Relaxed surfaces of Cu13Si2 (P-1)

Miller indices refer to the conventional cell with roughly a = 4.5 Å, b = 6.3 Å, c = 6.8 Å, alpha = 70.7°, beta = 83.6°, gamma = 88.4°. A slab's termination, or an adsorbate's site, needn't be the most stable one. Unless it was free, the lattice is the bulk crystal's, which may come from another functional.

A (113) slab with O added as an adsorbate (Cu52OSi8), relaxed in RPBE with the first 30 atoms held:
61
Lattice="7.7696 0 0 1.3985 11.2612 0 0 0 20.7319" pbc="T T F"
Cu 6.645 2.228 5.93
Cu 2.795 4.504 5.895
Cu 7.982 4.475 5.904
Si 4.107 6.742 5.85
Cu 6.687 6.74 5.926
Cu 1.527 6.787 5.896
Cu 2.852 8.942 5.907
Cu 5.447 8.952 5.859
Cu 1.56 11.167 5.943
Cu 6.77 11.16 5.918
Cu 1.486 2.22 5.951
Cu 4.086 2.215 5.979
Cu 5.349 4.564 5.999
Si 8.031 8.95 5.963
Cu 4.166 11.241 5.967
Si 1.501 3.747 7.928
Cu 0.186 1.446 8.01
Cu 5.386 1.437 8.016
Cu 6.68 3.758 8.046
Cu 2.891 5.982 8.017
Cu 4.179 8.166 7.996
Cu 5.446 10.463 8.024
Cu 2.76 1.504 8.135
Cu 4.069 3.702 8.138
Cu 8.035 5.952 8.053
Cu 1.566 8.237 8.106
Cu 6.77 8.201 8.057
Cu 8.056 10.437 8.075
Cu 2.91 10.451 8.054
Si 5.439 5.974 8.155
Si 6.72 0.684 10.061
Cu 8.092 2.936 10.072
Cu 1.62 5.137 10.09
Cu 4.2 9.676 10.087
Cu 1.493 0.641 10.213
Cu 4.108 0.699 10.156
Cu 5.483 2.879 10.18
Cu 4.201 5.18 10.2
Cu 6.769 5.228 10.233
Cu 2.866 7.449 10.164
Cu 5.494 7.485 10.219
Cu 8.097 7.453 10.238
Cu 6.764 9.69 10.212
Si 2.889 2.901 10.283
Cu 1.584 9.727 10.259
Cu 6.836 2.105 12.242
Cu 8.089 4.397 12.242
Cu 1.652 6.643 12.248
Cu 4.188 6.669 12.246
Cu 6.894 11.248 12.218
Cu 1.605 2.149 12.314
Cu 4.187 2.182 12.323
Cu 2.903 4.397 12.276
Cu 5.512 4.389 12.299
Cu 2.992 8.95 12.319
Si 5.424 9.05 12.307
Cu 6.827 6.603 12.375
Si 1.732 11.184 12.377
Cu 4.27 11.162 12.354
Cu 8.255 9.038 12.496
O 6.533 8.367 13.363

A (113) slab with O added as an adsorbate (Cu52OSi8), relaxed in RPBE with the first 30 atoms held:
61
Lattice="7.7696 0 0 1.3985 11.2612 0 0 0 20.7319" pbc="T T F"
Cu 6.645 2.228 5.93
Cu 2.795 4.504 5.895
Cu 7.982 4.475 5.904
Si 4.107 6.742 5.85
Cu 6.687 6.74 5.926
Cu 1.527 6.787 5.896
Cu 2.852 8.942 5.907
Cu 5.447 8.952 5.859
Cu 1.56 11.167 5.943
Cu 6.77 11.16 5.918
Cu 1.486 2.22 5.951
Cu 4.086 2.215 5.979
Cu 5.349 4.564 5.999
Si 8.031 8.95 5.963
Cu 4.166 11.241 5.967
Si 1.501 3.747 7.928
Cu 0.186 1.446 8.01
Cu 5.386 1.437 8.016
Cu 6.68 3.758 8.046
Cu 2.891 5.982 8.017
Cu 4.179 8.166 7.996
Cu 5.446 10.463 8.024
Cu 2.76 1.504 8.135
Cu 4.069 3.702 8.138
Cu 8.035 5.952 8.053
Cu 1.566 8.237 8.106
Cu 6.77 8.201 8.057
Cu 8.056 10.437 8.075
Cu 2.91 10.451 8.054
Si 5.439 5.974 8.155
Si 6.701 0.705 10.063
Cu 8.074 2.931 10.107
Cu 1.611 5.138 10.087
Cu 4.212 9.69 10.146
Cu 1.474 0.665 10.243
Cu 4.096 0.692 10.204
Cu 5.433 2.907 10.152
Cu 4.179 5.199 10.213
Cu 6.75 5.212 10.205
Cu 2.863 7.443 10.158
Cu 8.096 7.45 10.211
Cu 5.483 7.476 10.153
Cu 6.79 9.714 10.169
Si 2.849 2.904 10.343
Cu 1.614 9.76 10.259
Cu 6.737 2.102 12.17
Cu 8.043 4.441 12.242
Si 5.522 8.934 12.249
Cu 4.19 2.198 12.329
Cu 5.497 4.433 12.306
Cu 2.898 4.457 12.289
Cu 1.595 6.651 12.264
Cu 4.211 6.724 12.284
Cu 6.765 6.719 12.311
Cu 2.9 8.889 12.274
Cu 1.611 2.247 12.387
Cu 8.056 8.906 12.401
Cu 4.317 11.049 12.444
Cu 6.828 11.174 12.358
Si 1.444 11.029 12.494
O 1.227 0.507 13.406

A (113) slab with O added as an adsorbate (Cu52OSi8), relaxed in RPBE with the first 30 atoms held:
61
Lattice="7.7696 0 0 1.3985 11.2612 0 0 0 20.7319" pbc="T T F"
Cu 6.645 2.228 5.93
Cu 2.795 4.504 5.895
Cu 7.982 4.475 5.904
Si 4.107 6.742 5.85
Cu 6.687 6.74 5.926
Cu 1.527 6.787 5.896
Cu 2.852 8.942 5.907
Cu 5.447 8.952 5.859
Cu 1.56 11.167 5.943
Cu 6.77 11.16 5.918
Cu 1.486 2.22 5.951
Cu 4.086 2.215 5.979
Cu 5.349 4.564 5.999
Si 8.031 8.95 5.963
Cu 4.166 11.241 5.967
Si 1.501 3.747 7.928
Cu 0.186 1.446 8.01
Cu 5.386 1.437 8.016
Cu 6.68 3.758 8.046
Cu 2.891 5.982 8.017
Cu 4.179 8.166 7.996
Cu 5.446 10.463 8.024
Cu 2.76 1.504 8.135
Cu 4.069 3.702 8.138
Cu 8.035 5.952 8.053
Cu 1.566 8.237 8.106
Cu 6.77 8.201 8.057
Cu 8.056 10.437 8.075
Cu 2.91 10.451 8.054
Si 5.439 5.974 8.155
Si 6.696 0.695 10.025
Cu 8.058 2.936 10.11
Cu 1.6 5.146 10.093
Cu 4.197 9.667 10.117
Cu 1.462 0.666 10.243
Cu 4.106 0.685 10.205
Si 2.869 2.926 10.239
Cu 5.463 2.884 10.194
Cu 4.181 5.2 10.203
Cu 6.751 5.216 10.21
Cu 8.088 7.437 10.195
Cu 2.857 7.46 10.175
Cu 5.481 7.471 10.155
Cu 6.768 9.717 10.192
Cu 1.567 9.758 10.289
Cu 6.753 2.158 12.249
Cu 1.622 2.186 12.283
Cu 4.136 2.191 12.303
Cu 2.883 4.438 12.266
Cu 5.486 4.421 12.298
Cu 8.056 4.435 12.252
Cu 1.606 6.645 12.266
Cu 4.214 6.703 12.279
Cu 6.755 6.711 12.316
Si 5.493 8.926 12.27
Cu 8.083 8.866 12.336
Cu 2.947 8.884 12.366
Cu 4.258 11.119 12.378
Cu 6.748 11.095 12.398
Si 1.903 11.02 12.472
O 7.067 0.435 13.383

A (113) slab with CO added as an adsorbate (CCu52OSi8), relaxed in RPBE with the first 30 atoms held:
62
Lattice="7.7696 0 0 1.3985 11.2612 0 0 0 20.7319" pbc="T T F"
Cu 6.645 2.228 5.93
Cu 2.795 4.504 5.895
Cu 7.982 4.475 5.904
Si 4.107 6.742 5.85
Cu 6.687 6.74 5.926
Cu 1.527 6.787 5.896
Cu 2.852 8.942 5.907
Cu 5.447 8.952 5.859
Cu 1.56 11.167 5.943
Cu 6.77 11.16 5.918
Cu 1.486 2.22 5.951
Cu 4.086 2.215 5.979
Cu 5.349 4.564 5.999
Si 8.031 8.95 5.963
Cu 4.166 11.241 5.967
Si 1.501 3.747 7.928
Cu 0.186 1.446 8.01
Cu 5.386 1.437 8.016
Cu 6.68 3.758 8.046
Cu 2.891 5.982 8.017
Cu 4.179 8.166 7.996
Cu 5.446 10.463 8.024
Cu 2.76 1.504 8.135
Cu 4.069 3.702 8.138
Cu 8.035 5.952 8.053
Cu 1.566 8.237 8.106
Cu 6.77 8.201 8.057
Cu 8.056 10.437 8.075
Cu 2.91 10.451 8.054
Si 5.439 5.974 8.155
Si 6.71 0.684 10.075
Cu 8.08 2.95 10.116
Cu 1.624 5.125 10.06
Cu 5.488 7.462 10.138
Cu 4.205 9.667 10.122
Cu 1.487 0.662 10.199
Cu 4.108 0.702 10.176
Cu 5.47 2.888 10.179
Cu 4.179 5.187 10.24
Cu 6.777 5.206 10.237
Cu 2.855 7.44 10.194
Cu 8.114 7.431 10.23
Cu 1.594 9.745 10.223
Cu 6.772 9.703 10.165
Si 2.883 2.922 10.33
Cu 6.8 2.086 12.238
Si 5.518 8.963 12.246
Cu 1.593 2.098 12.318
Cu 4.176 2.164 12.331
Cu 5.509 4.412 12.305
Cu 8.056 4.424 12.327
Cu 1.615 6.673 12.345
Cu 4.234 6.762 12.276
Cu 6.762 6.772 12.302
Cu 2.915 8.967 12.313
Cu 4.26 11.105 12.333
Cu 6.869 11.168 12.29
Cu 2.918 4.434 12.363
Cu 8.107 8.96 12.363
Si 1.68 11.181 12.369
C 1.607 5.145 13.75
O 1.55 5.181 14.929

A (113) slab with CO added as an adsorbate (CCu52OSi8), relaxed in RPBE with the first 30 atoms held:
62
Lattice="7.7696 0 0 1.3985 11.2612 0 0 0 20.7319" pbc="T T F"
Cu 6.645 2.228 5.93
Cu 2.795 4.504 5.895
Cu 7.982 4.475 5.904
Si 4.107 6.742 5.85
Cu 6.687 6.74 5.926
Cu 1.527 6.787 5.896
Cu 2.852 8.942 5.907
Cu 5.447 8.952 5.859
Cu 1.56 11.167 5.943
Cu 6.77 11.16 5.918
Cu 1.486 2.22 5.951
Cu 4.086 2.215 5.979
Cu 5.349 4.564 5.999
Si 8.031 8.95 5.963
Cu 4.166 11.241 5.967
Si 1.501 3.747 7.928
Cu 0.186 1.446 8.01
Cu 5.386 1.437 8.016
Cu 6.68 3.758 8.046
Cu 2.891 5.982 8.017
Cu 4.179 8.166 7.996
Cu 5.446 10.463 8.024
Cu 2.76 1.504 8.135
Cu 4.069 3.702 8.138
Cu 8.035 5.952 8.053
Cu 1.566 8.237 8.106
Cu 6.77 8.201 8.057
Cu 8.056 10.437 8.075
Cu 2.91 10.451 8.054
Si 5.439 5.974 8.155
Si 6.702 0.681 10.059
Cu 8.078 2.949 10.088
Cu 1.62 5.149 10.082
Cu 4.211 9.67 10.123
Cu 1.487 0.666 10.208
Cu 4.116 0.696 10.166
Cu 5.467 2.919 10.229
Cu 6.744 5.204 10.249
Cu 8.098 7.446 10.201
Cu 2.866 7.458 10.166
Cu 5.488 7.469 10.153
Cu 1.595 9.746 10.23
Cu 6.774 9.704 10.173
Si 2.877 2.906 10.285
Cu 4.209 5.187 10.254
Cu 6.815 2.058 12.211
Cu 8.093 4.438 12.238
Cu 1.588 2.143 12.322
Cu 4.149 2.152 12.307
Cu 2.864 4.426 12.263
Cu 1.613 6.684 12.255
Cu 4.2 6.786 12.268
Cu 6.787 6.799 12.302
Cu 2.918 8.979 12.322
Si 5.514 8.977 12.267
Cu 4.247 11.124 12.339
Cu 6.854 11.172 12.294
Cu 5.51 4.438 12.431
Cu 8.109 8.973 12.371
Si 1.677 11.179 12.371
C 5.577 4.428 14.301
O 5.611 4.421 15.451
